Relaxed crystal structures

SrUF6 (P42/m), relaxed in r2SCAN+rVV10:
{"group": "P4_2/m", "cell": {"a": 5.458, "c": 8.098}, "sites": [["U", "2e", 0, 0, 0.25], ["Sr", "2b", 0.5, 0.5, 0], ["F", "4j", 0.2003, 0.134, 0], ["F", "8k", 0.3265, 0.2141, 0.3088]]}

SrThF6 (P42/m), no spin, relaxed in r2SCAN+rVV10:
{"group": "P4_2/m", "cell": {"a": 5.519, "c": 8.234}, "sites": [["Th", "2e", 0, 0, 0.25], ["Sr", "2b", 0.5, 0.5, 0], ["F", "4j", 0.1999, 0.1329, 0], ["F", "8k", 0.3301, 0.2165, 0.3135]]}

Li2UF8 (I4/m), relaxed in r2SCAN+rVV10:
{"group": "I4/m", "cell": {"a": 5.246, "c": 9.983}, "sites": [["Li", "4d", 0, 0.5, 0.25], ["U", "2a", 0, 0, 0], ["F", "16i", 0.1645, 0.2842, 0.1234]]}

Li2UF8 (P-1), no spin, relaxed in r2SCAN+rVV10:
{"group": "P-1", "cell": {"a": 5.203, "b": 5.259, "c": 6.73, "alpha": 59.24, "beta": 61.2, "gamma": 87.33}, "sites": [["U", "1a", 0, 0, 0], ["Li", "2i", 0.852, 0.2561, 0.4903], ["F", "2i", 0.0139, 0.0788, 0.2794], ["F", "2i", 0.5649, -0.0098, 0.2627], ["F", "2i", 0.7267, 0.5604, 0.2257], ["F", "2i", 0.164, 0.6605, 0.2372]]}

Sr2UF8 (I4/mmm), relaxed in r2SCAN+rVV10:
{"group": "I4/mmm", "cell": {"a": 5.828, "c": 11.023}, "sites": [["Sr", "4d", 0, 0.5, 0.25], ["U", "2a", 0, 0, 0], ["F", "16m", 0.2227, 0.2227, 0.1242]]}

Sr2ThF8 (I4/mmm), no spin, relaxed in r2SCAN+rVV10:
{"group": "I4/mmm", "cell": {"a": 5.835, "c": 11.196}, "sites": [["Sr", "4d", 0, 0.5, 0.25], ["Th", "2a", 0, 0, 0], ["F", "16m", 0.2257, 0.2257, 0.1255]]}

MgUF6 (R-3), relaxed in r2SCAN+rVV10:
{"group": "R-3", "cell": {"a": 5.142, "c": 14.98}, "sites": [["U", "3a", 0, 0, 0], ["Mg", "3b", 0, 0, 0.5], ["F", "18f", 0.3236, 0.354, 0.088]]}

LiUF6 (R-3), relaxed in r2SCAN+rVV10:
{"group": "R-3", "cell": {"a": 5.069, "c": 14.288}, "sites": [["U", "3a", 0, 0, 0], ["Li", "3b", 0, 0, 0.5], ["F", "18f", 0.3227, 0.345, 0.0844]]}

MnUF6 (R-3), relaxed in r2SCAN+rVV10:
{"group": "R-3", "cell": {"a": 5.181, "c": 15.732}, "sites": [["U", "3a", 0, 0, 0], ["Mn", "3b", 0, 0, 0.5], ["F", "18f", 0.3251, 0.3445, 0.085]]}

MgThF6 (R-3), no spin, relaxed in r2SCAN+rVV10:
{"group": "R-3", "cell": {"a": 5.2, "c": 14.926}, "sites": [["Th", "3a", 0, 0, 0], ["Mg", "3b", 0, 0, 0.5], ["F", "18f", 0.3349, 0.3633, 0.0879]]}

NiUF6 (R-3), relaxed in r2SCAN+rVV10:
{"group": "R-3", "cell": {"a": 5.095, "c": 14.95}, "sites": [["U", "3a", 0, 0, 0], ["Ni", "3b", 0, 0, 0.5], ["F", "18f", 0.334, 0.3544, 0.0873]]}

RbUF6 (Cmme), relaxed in r2SCAN+rVV10:
{"group": "Cmme", "cell": {"a": 8.022, "b": 11.918, "c": 5.778}, "sites": [["U", "4a", 0.25, 0, 0], ["Rb", "4g", 0, 0.25, 0.5522], ["F", "8m", 0, 0.0685, 0.8495], ["F", "16o", 0.2002, 0.1226, 0.2458]]}
